Relaxed point defects in Al2O3 (R-3c)

Each is one defect in a periodic cell, named by the atoms that it adds and removes. Nearby atoms may have rearranged, and its site needn't be the most stable one. Unless it was free, the lattice is the bulk crystal's, which may come from another functional.

One interstitial O atom (Al32O49), relaxed in r2SCAN with the lattice free:
81
Lattice="-4.7691 -8.2979 -0.0155 -9.5381 0 0 0 5.5156 -8.6759" pbc="T T T"
Al -9.535 -0.033 -8.454
Al -4.763 -0.029 -8.458
Al -7.17 4.117 -8.461
Al -2.384 4.124 -8.454
O -6.379 -2.645 -7.678
O -4.086 3.951 -7.7
O -11.207 -2.689 -7.632
O -8.606 -1.422 -7.59
O -3.838 -1.409 -7.62
O -11.185 -0.15 -7.612
O -6.429 -0.109 -7.621
O -4.04 1.447 -7.612
O -8.819 1.474 -7.62
O -6.243 2.739 -7.618
O -1.476 2.74 -7.598
O -8.817 4.005 -7.608
Al -9.576 -2.849 -6.847
Al -4.767 -2.791 -6.784
Al -2.387 1.335 -6.766
Al -7.166 1.398 -6.771
Al -11.921 -1.417 -6.282
Al -7.112 -1.288 -6.315
Al -9.54 2.743 -6.279
Al -4.768 2.723 -6.285
O -7.968 -3.349 -5.92
O -10.267 -4.053 -5.457
O -5.478 -1.513 -5.467
O -7.889 0.179 -5.459
O -5.478 -4.074 -5.431
O -12.845 -2.793 -5.449
O -10.267 -1.533 -5.441
O -3.111 0.054 -5.436
O -10.46 1.35 -5.442
O -5.691 1.362 -5.44
O -3.12 2.533 -5.424
O -7.88 2.658 -5.446
O -7.968 -2.237 -4.978
Al -7.112 -4.298 -4.583
Al -11.921 -4.169 -4.616
Al -9.537 -0.012 -4.597
Al -4.771 -0.031 -4.603
Al -4.767 -2.796 -4.114
Al -9.576 -2.737 -4.051
Al -2.397 1.314 -4.111
Al -7.156 1.377 -4.117
O -6.429 -5.477 -3.277
O -11.185 -5.436 -3.286
O -8.606 -4.164 -3.308
O -3.838 -4.177 -3.278
O -11.207 -2.897 -3.266
O -4.048 -1.294 -3.274
O -6.245 -0.029 -3.284
O -1.474 -0.027 -3.264
O -4.05 1.238 -3.262
O -8.809 1.264 -3.27
O -6.379 -2.941 -3.22
O -8.855 -1.239 -3.182
Al -9.535 -5.554 -2.444
Al -4.763 -5.557 -2.44
Al -7.153 -1.413 -2.429
Al -2.401 -1.405 -2.421
Al -11.927 -4.171 -1.952
Al -7.147 -4.16 -1.938
Al -9.544 -0.01 -1.921
Al -4.783 -0.019 -1.948
O -10.267 -6.822 -1.108
O -5.498 -6.809 -1.12
O -12.842 -5.551 -1.111
O -8.079 -5.551 -1.111
O -10.267 -4.28 -1.114
O -5.498 -4.293 -1.102
O -7.897 -2.674 -1.105
O -3.117 -2.681 -1.122
O -10.479 -1.403 -1.092
O -5.71 -1.401 -1.115
O -7.886 -0.123 -1.084
O -3.128 -0.13 -1.101
Al -11.927 -6.931 -0.27
Al -7.147 -6.941 -0.284
Al -9.552 -2.785 -0.258
Al -4.774 -2.794 -0.285
